Relaxed structures from a DFT study of Si on In's site at the In core of the 90° Shockley partial in InP (F-43m)

They can include metastable forms and reference structures, such as a clean host or a free molecule. Learned potentials proposed many of the starting structures, and made any amorphous part.

The defect in the dipole's cell (In287P288Si, charge +1), relaxed in r2SCAN:
576
Lattice="20.4103 -20.5032 0.021 22.9027 20.5032 -0.0398 0 0 16.707" pbc="T T T"
P 11.416 -10.665 0.023
P 21.137 -7.262 0.002
P 28.306 -7.281 0
In 8.95 -6.37 0.017
In 23.545 -6.399 -0.001
In 30.702 -6.438 0.022
P 30.781 -3.873 0.009
P 37.687 -3.94 -0.002
P 8.856 -3.811 0.017
P 23.695 -3.839 -0.004
In 3.961 -2.979 0.008
In 18.934 -2.989 -0.003
P 19.366 -0.454 -0.007
In 1.101 0.426 0.003
In 8.245 0.428 0.049
P 36.879 2.936 -0.007
P 22.065 2.989 -0.011
In 17.393 3.908 -0.009
In 24.485 3.863 -0.014
P 17.445 6.448 0.003
P 24.598 6.419 -0.007
P 31.882 6.361 0.039
In 19.839 7.285 -0.005
In 27.019 7.266 0
In 34.305 7.254 -0.006
P 12.62 9.736 -0.015
P 19.842 9.834 0.003
P 27.053 9.828 -0.006
In 15.021 10.597 0.03
In 22.239 10.694 -0.01
In 29.472 10.686 0.008
P 22.184 13.251 -0.015
P 29.439 13.25 -0.014
In 17.381 14.013 -0.004
In 24.588 14.105 -0.021
In 19.633 17.488 -0.032
P 3.526 -0.442 0.069
In 31.865 3.781 0.113
P 14.994 13.149 0.086
In 14.574 0.598 0.197
In 33.183 -3.091 0.288
P 33.93 -0.62 0.902
In 12.059 0.631 1.401
P 36.003 -0.632 1.743
P 11.316 3.133 1.799
P 12.758 -3.717 1.937
In 12.673 -6.299 2.035
P 30.05 -0.502 2.006
In 25.388 0.442 1.992
In 40.843 0.448 2.038
P 4.451 2.982 2.039
In 6.812 3.915 2.022
In 13.76 3.958 1.998
In 9.069 7.222 2.022
In 23.222 17.51 2.049
P 22.837 20.056 2.047
P 17.629 -17.505 2.088
In 20.041 -16.646 2.093
P 19.912 -14.093 2.092
P 27.077 -14.056 2.059
In 15.029 -13.263 2.099
In 22.315 -13.237 2.091
P 15.035 -10.683 2.095
P 22.283 -10.682 2.087
P 29.463 -10.735 2.051
In 31.859 -9.912 2.087
In 10.214 -9.761 2.117
In 17.462 -9.823 2.096
In 24.68 -9.819 2.088
P 31.844 -7.376 2.089
P 17.517 -7.256 2.101
P 24.72 -7.266 2.086
P 10.231 -7.173 2.104
In 19.944 -6.405 2.093
In 27.123 -6.432 2.083
P 27.229 -3.873 2.075
P 5.227 -3.807 2.106
P 20.1 -3.844 2.099
In 36.512 -3.146 2.101
In 22.525 -2.968 2.08
In 29.623 -3.044 2.093
In 7.649 -2.904 2.134
In 15.287 -2.934 2.059
P 15.905 -0.445 2.122
P 22.946 -0.428 2.06
In 4.784 0.429 2.125
In 18.28 0.422 2.107
P 18.498 2.981 2.083
P 25.704 2.99 2.063
In 35.544 3.723 2.08
In 28.16 3.824 2.073
In 20.895 3.853 2.085
P 35.507 6.32 2.069
P 21.004 6.41 2.086
P 28.242 6.392 2.082
P 13.84 6.48 2.086
In 30.675 7.241 2.132
In 16.253 7.266 2.091
In 23.406 7.28 2.085
P 16.241 9.807 2.114
P 23.437 9.839 2.082
P 30.705 9.823 2.096
In 18.634 10.662 2.091
In 25.848 10.7 2.082
P 18.582 13.212 2.093
P 25.814 13.263 2.072
In 20.969 14.084 2.075
In 28.23 14.132 2.078
P 20.835 16.64 2.057
In 34.224 -6.548 2.22
P 7.247 -0.352 2.241
P 33.033 2.884 2.251
P 34.164 -4.009 2.408
In 32.352 0.415 2.651
P 12.286 -0.364 3.814
In 28.83 0.426 4.038
In 37.084 0.428 3.992
In 11.631 -2.85 4.074
P 26.446 -0.445 4.13
P 39.563 -0.437 4.057
In 1.135 0.434 4.147
P 14.863 2.977 4.087
P 36.852 2.972 4.149
P 7.878 3.092 4.139
In 17.272 3.829 4.144
In 39.292 3.842 4.13
In 10.245 3.956 4.063
P 10.266 6.486 4.12
P 24.438 16.65 4.141
In 19.637 17.526 4.133
P 21.255 -17.515 4.169
In 23.661 -16.662 4.162
P 16.276 -14.102 4.181
P 23.511 -14.11 4.172
In 18.696 -13.245 4.179
In 25.898 -13.248 4.175
P 11.42 -10.676 4.196
P 18.676 -10.685 4.179
P 25.858 -10.701 4.168
In 28.262 -9.902 4.151
In 13.833 -9.765 4.175
In 21.089 -9.83 4.178
P 28.256 -7.357 4.164
P 21.14 -7.272 4.176
P 13.861 -7.179 4.155
In 30.662 -6.601 4.184
In 16.312 -6.364 4.185
In 23.544 -6.403 4.172
In 9.029 -6.23 4.193
P 30.642 -4.077 4.164
P 37.703 -3.904 4.204
P 16.432 -3.799 4.194
P 23.687 -3.848 4.167
P 9.061 -3.618 4.196
In 3.938 -2.989 4.184
In 18.901 -2.966 4.18
In 26.094 -2.992 4.161
P 3.541 -0.444 4.17
P 19.356 -0.433 4.238
In 14.693 0.4 4.184
In 21.789 0.435 4.178
P 29.354 2.946 4.184
P 22.079 2.986 4.168
In 24.499 3.854 4.156
P 17.402 6.386 4.178
P 24.615 6.417 4.165
P 31.878 6.353 4.244
In 19.801 7.247 4.171
In 34.309 7.239 4.165
In 12.662 7.298 4.177
In 27.034 7.28 4.167
P 12.644 9.831 4.175
P 19.825 9.803 4.175
P 27.08 9.85 4.165
In 15.055 10.617 4.213
In 22.222 10.676 4.17
In 29.502 10.735 4.175
P 22.173 13.234 4.163
P 29.51 13.318 4.159
In 17.395 14.044 4.188
In 24.576 14.093 4.157
In 31.848 3.774 4.333
P 15.027 13.154 4.264
In 8.354 0.57 4.393
In 32.927 -3.129 4.488
P 32.254 -0.639 5.127
In 10.835 0.593 5.662
P 30.174 -0.637 5.948
P 36.123 -0.5 6.138
In 40.82 0.435 6.146
P 11.416 3.05 6.136
In 29.585 -3.131 6.237
In 25.358 0.455 6.247
P 18.45 2.981 6.242
In 20.866 3.838 6.244
In 13.809 3.861 6.218
In 28.124 3.854 6.246
P 13.838 6.415 6.24
In 9.065 7.276 6.225
P 25.801 13.241 6.243
In 20.973 14.095 6.248
In 28.215 14.104 6.241
P 20.834 16.655 6.225
In 23.223 17.524 6.227
P 22.852 20.075 6.192
P 17.612 -17.514 6.258
In 20.034 -16.661 6.258
P 19.906 -14.104 6.267
P 27.085 -14.067 6.271
In 22.313 -13.253 6.265
In 15.072 -13.217 6.27
P 22.281 -10.695 6.265
P 29.455 -10.685 6.257
P 15.052 -10.649 6.26
In 31.856 -9.875 6.289
In 10.216 -9.76 6.281
In 17.479 -9.811 6.266
In 24.678 -9.83 6.256
P 17.529 -7.251 6.26
P 24.71 -7.279 6.26
P 31.847 -7.338 6.298
P 10.229 -7.171 6.278
In 27.116 -6.466 6.257
In 19.954 -6.403 6.264
In 12.666 -6.282 6.259
P 27.195 -3.911 6.258
P 5.199 -3.845 6.263
P 20.106 -3.848 6.258
P 12.732 -3.69 6.257
In 22.53 -2.978 6.259
In 36.507 -3.048 6.276
In 7.609 -2.925 6.267
In 15.243 -2.905 6.3
P 6.982 -0.437 6.322
P 22.95 -0.439 6.264
In 4.617 0.424 6.298
In 18.105 0.433 6.305
P 4.388 2.982 6.253
P 25.682 3 6.257
In 35.64 3.847 6.28
In 6.757 3.889 6.257
P 20.994 6.398 6.257
P 28.231 6.414 6.263
P 35.557 6.408 6.255
In 16.234 7.249 6.27
In 23.4 7.264 6.251
In 30.662 7.268 6.308
P 16.244 9.796 6.297
P 23.431 9.825 6.255
P 30.7 9.843 6.271
In 18.638 10.649 6.265
In 25.843 10.681 6.252
P 18.594 13.2 6.266
In 34.238 -6.529 6.367
P 15.637 -0.365 6.412
P 33.22 2.942 6.432
P 34.191 -3.986 6.485
In 33.843 0.465 6.821
P 10.575 -0.423 8.039
In 29.129 0.432 8.192
In 37.362 0.407 8.169
In 25.892 -13.199 8.342
P 25.875 -10.653 8.347
In 28.279 -9.823 8.344
P 13.886 -7.21 8.329
P 16.479 -3.832 8.346
P 23.698 -3.841 8.349
In 26.108 -2.973 8.342
In 11.27 -2.895 8.26
P 39.749 -0.45 8.28
P 19.351 -0.446 8.344
P 26.644 -0.443 8.26
In 21.758 0.441 8.329
P 36.886 2.94 8.346
P 7.935 2.98 8.319
P 22.047 2.991 8.342
P 29.39 2.974 8.311
P 14.98 3.109 8.336
In 10.291 3.893 8.274
In 17.361 3.9 8.347
In 24.472 3.862 8.34
In 39.303 3.855 8.324
P 10.261 6.438 8.299
P 24.594 6.417 8.347
In 12.66 7.255 8.324
In 19.832 7.282 8.348
In 34.306 7.258 8.347
P 12.652 9.793 8.338
P 27.052 9.826 8.348
In 22.238 10.693 8.344
P 22.183 13.251 8.338
P 29.44 13.25 8.34
In 17.395 14.028 8.349
In 24.588 14.105 8.332
P 24.454 16.662 8.315
In 19.64 17.496 8.322
P 21.222 -17.521 8.356
In 23.615 -16.657 8.358
P 16.283 -14.089 8.361
P 23.513 -14.099 8.355
In 18.704 -13.238 8.36
P 11.415 -10.66 8.377
P 18.678 -10.676 8.357
In 13.839 -9.785 8.353
In 21.094 -9.825 8.355
P 21.141 -7.265 8.355
P 28.307 -7.271 8.354
In 8.95 -6.362 8.371
In 16.331 -6.388 8.35
In 23.551 -6.402 8.353
In 30.705 -6.432 8.375
P 30.783 -3.867 8.362
P 37.694 -3.928 8.352
P 8.853 -3.805 8.371
In 3.963 -2.979 8.36
In 18.927 -2.982 8.35
P 3.532 -0.441 8.422
In 1.107 0.427 8.357
In 8.182 0.404 8.389
P 17.44 6.442 8.356
P 31.883 6.363 8.393
In 27.016 7.265 8.353
P 19.842 9.833 8.356
In 15.046 10.63 8.384
In 29.471 10.686 8.362
P 15.008 13.177 8.441
In 31.866 3.783 8.467
In 33.185 -3.086 8.641
In 14.534 0.595 8.556
P 33.933 -0.615 9.255
In 12.051 0.602 9.838
P 36.005 -0.627 10.095
P 12.745 -3.692 10.293
In 25.387 0.44 10.342
P 17.636 -17.503 10.446
P 19.916 -14.094 10.447
P 27.084 -14.056 10.416
In 15.03 -13.262 10.449
In 22.321 -13.243 10.444
P 15.035 -10.681 10.443
P 22.29 -10.686 10.442
P 29.454 -10.685 10.43
In 31.861 -9.896 10.437
In 17.463 -9.822 10.446
In 24.688 -9.822 10.441
P 31.847 -7.361 10.445
P 17.517 -7.254 10.45
P 24.724 -7.269 10.44
In 19.945 -6.404 10.443
In 27.127 -6.438 10.445
In 12.668 -6.279 10.389
P 27.232 -3.878 10.432
P 20.099 -3.843 10.447
In 22.525 -2.969 10.431
In 29.624 -3.044 10.449
In 15.278 -2.922 10.415
P 30.052 -0.503 10.36
P 22.944 -0.428 10.408
In 40.849 0.451 10.394
P 4.394 2.977 10.424
P 11.411 3.045 10.399
P 18.473 2.987 10.448
P 25.702 2.989 10.412
In 35.547 3.724 10.433
In 28.158 3.823 10.424
In 6.747 3.905 10.368
In 13.774 3.947 10.406
In 20.875 3.853 10.441
P 35.508 6.322 10.421
P 21 6.409 10.439
P 28.241 6.392 10.434
P 13.845 6.478 10.43
In 9.065 7.281 10.373
In 16.25 7.268 10.444
In 23.403 7.278 10.438
P 23.435 9.838 10.436
In 18.64 10.664 10.446
In 25.846 10.698 10.435
P 18.587 13.216 10.447
P 25.811 13.26 10.426
In 20.973 14.087 10.43
In 28.227 14.128 10.431
P 20.838 16.644 10.412
In 23.225 17.513 10.404
P 22.843 20.06 10.403
In 20.05 -16.647 10.455
In 10.214 -9.756 10.471
P 10.23 -7.166 10.459
P 5.222 -3.813 10.461
In 36.515 -3.14 10.455
In 7.645 -2.916 10.499
P 15.895 -0.432 10.478
In 4.781 0.431 10.486
In 18.272 0.428 10.464
In 30.675 7.242 10.485
P 16.248 9.811 10.467
P 30.705 9.825 10.45
In 34.227 -6.538 10.575
P 7.237 -0.375 10.611
P 33.035 2.885 10.604
P 34.166 -4 10.762
In 32.353 0.416 11.005
P 12.298 -0.371 12.251
In 37.083 0.428 12.346
P 39.563 -0.437 12.409
In 28.83 0.426 12.391
P 21.255 -17.515 12.544
P 16.276 -14.102 12.532
P 23.51 -14.109 12.536
In 18.696 -13.245 12.531
In 25.896 -13.246 12.517
P 11.42 -10.676 12.548
P 18.676 -10.685 12.529
P 25.858 -10.7 12.53
In 28.263 -9.903 12.538
In 13.833 -9.765 12.523
In 21.089 -9.83 12.527
P 28.256 -7.358 12.537
P 21.14 -7.272 12.526
P 13.862 -7.179 12.502
In 30.662 -6.601 12.542
In 16.313 -6.364 12.535
In 23.544 -6.403 12.524
P 30.642 -4.077 12.521
P 16.433 -3.8 12.542
P 23.687 -3.848 12.519
In 3.939 -2.987 12.54
In 18.902 -2.967 12.53
In 26.094 -2.992 12.514
In 11.634 -2.855 12.455
P 3.544 -0.442 12.536
P 26.446 -0.445 12.481
In 1.137 0.435 12.509
In 21.793 0.435 12.528
P 29.354 2.946 12.536
P 14.86 2.981 12.511
P 22.08 2.986 12.514
P 36.852 2.972 12.503
P 7.863 3.113 12.487
In 17.27 3.831 12.533
In 39.292 3.841 12.484
In 24.5 3.855 12.505
In 10.238 3.954 12.501
P 17.403 6.388 12.533
P 24.615 6.418 12.517
P 10.268 6.484 12.465
In 19.802 7.248 12.526
In 34.309 7.239 12.517
In 12.664 7.301 12.51
In 27.034 7.281 12.519
P 12.644 9.833 12.524
P 19.826 9.804 12.531
P 27.08 9.851 12.518
In 22.223 10.677 12.525
In 29.502 10.736 12.529
P 22.174 13.235 12.518
P 29.51 13.32 12.513
In 17.395 14.045 12.541
In 24.577 14.094 12.512
P 24.438 16.651 12.497
In 19.638 17.527 12.487
In 23.66 -16.661 12.555
In 9.029 -6.23 12.552
P 37.703 -3.903 12.557
P 9.063 -3.617 12.562
P 19.362 -0.435 12.586
In 14.711 0.403 12.558
P 31.878 6.353 12.597
In 15.055 10.618 12.561
P 15.027 13.155 12.617
In 8.335 0.6 12.737
In 31.848 3.774 12.686
In 32.927 -3.128 12.843
P 32.253 -0.639 13.481
In 10.799 0.621 14.045
P 30.173 -0.636 14.303
P 36.12 -0.504 14.49
In 40.815 0.433 14.501
P 22.846 20.073 14.547
P 17.606 -17.516 14.616
In 20.024 -16.66 14.621
P 19.901 -14.103 14.623
P 27.075 -14.057 14.63
In 15.071 -13.219 14.621
In 22.307 -13.247 14.62
P 15.051 -10.652 14.609
P 22.275 -10.69 14.62
P 29.466 -10.737 14.635
In 31.855 -9.889 14.641
In 10.216 -9.766 14.635
In 17.478 -9.813 14.616
In 24.671 -9.828 14.611
P 17.53 -7.254 14.609
P 24.706 -7.276 14.616
P 10.231 -7.177 14.633
In 27.111 -6.46 14.618
In 19.954 -6.404 14.614
In 12.673 -6.304 14.614
P 27.192 -3.906 14.615
P 5.208 -3.832 14.619
P 20.107 -3.849 14.608
P 12.747 -3.718 14.616
In 29.583 -3.131 14.593
In 36.504 -3.053 14.629
In 22.53 -2.977 14.61
In 7.616 -2.903 14.631
P 22.954 -0.439 14.615
In 25.36 0.457 14.599
P 4.439 2.989 14.639
P 18.478 2.975 14.604
P 25.686 3.002 14.606
In 20.887 3.84 14.599
In 35.637 3.846 14.632
In 6.807 3.912 14.619
In 13.778 3.881 14.624
In 28.126 3.855 14.598
P 13.838 6.424 14.583
P 21 6.4 14.611
P 28.231 6.415 14.616
P 35.556 6.406 14.608
In 9.071 7.216 14.575
In 16.24 7.251 14.622
In 23.405 7.267 14.604
P 16.238 9.795 14.65
P 23.435 9.828 14.609
P 30.7 9.842 14.624
In 18.634 10.649 14.62
In 25.847 10.686 14.606
P 18.591 13.198 14.619
P 25.806 13.247 14.597
In 20.971 14.093 14.602
In 28.221 14.113 14.594
P 20.832 16.652 14.579
In 23.22 17.522 14.581
P 31.844 -7.352 14.655
In 34.235 -6.537 14.721
In 15.254 -2.918 14.656
P 7.003 -0.399 14.704
In 4.623 0.425 14.662
In 18.127 0.428 14.662
P 11.314 3.136 14.731
In 30.662 7.268 14.661
P 34.188 -3.993 14.84
P 15.665 -0.38 14.772
P 33.218 2.94 14.785
In 33.841 0.463 15.176
P 10.591 -0.47 16.375
In 29.128 0.433 16.545
In 37.357 0.403 16.523
In 11.285 -2.942 16.615
P 39.742 -0.458 16.633
P 26.642 -0.437 16.614
Si 10.287 3.91 16.628
P 10.256 6.207 16.649
P 21.229 -17.521 16.71
In 23.621 -16.652 16.714
P 16.279 -14.089 16.715
P 23.506 -14.096 16.709
In 18.699 -13.236 16.714
In 25.881 -13.191 16.699
P 18.673 -10.675 16.711
P 25.87 -10.648 16.702
In 13.842 -9.798 16.706
In 21.086 -9.821 16.709
In 28.278 -9.834 16.697
P 13.893 -7.226 16.683
In 16.335 -6.399 16.704
P 16.489 -3.845 16.7
In 26.103 -2.966 16.696
In 21.77 0.44 16.683
P 29.389 2.975 16.665
P 8.171 3.078 16.669
P 15.015 3.109 16.684
In 39.293 3.854 16.678
In 12.651 7.19 16.677
P 24.454 16.661 16.669
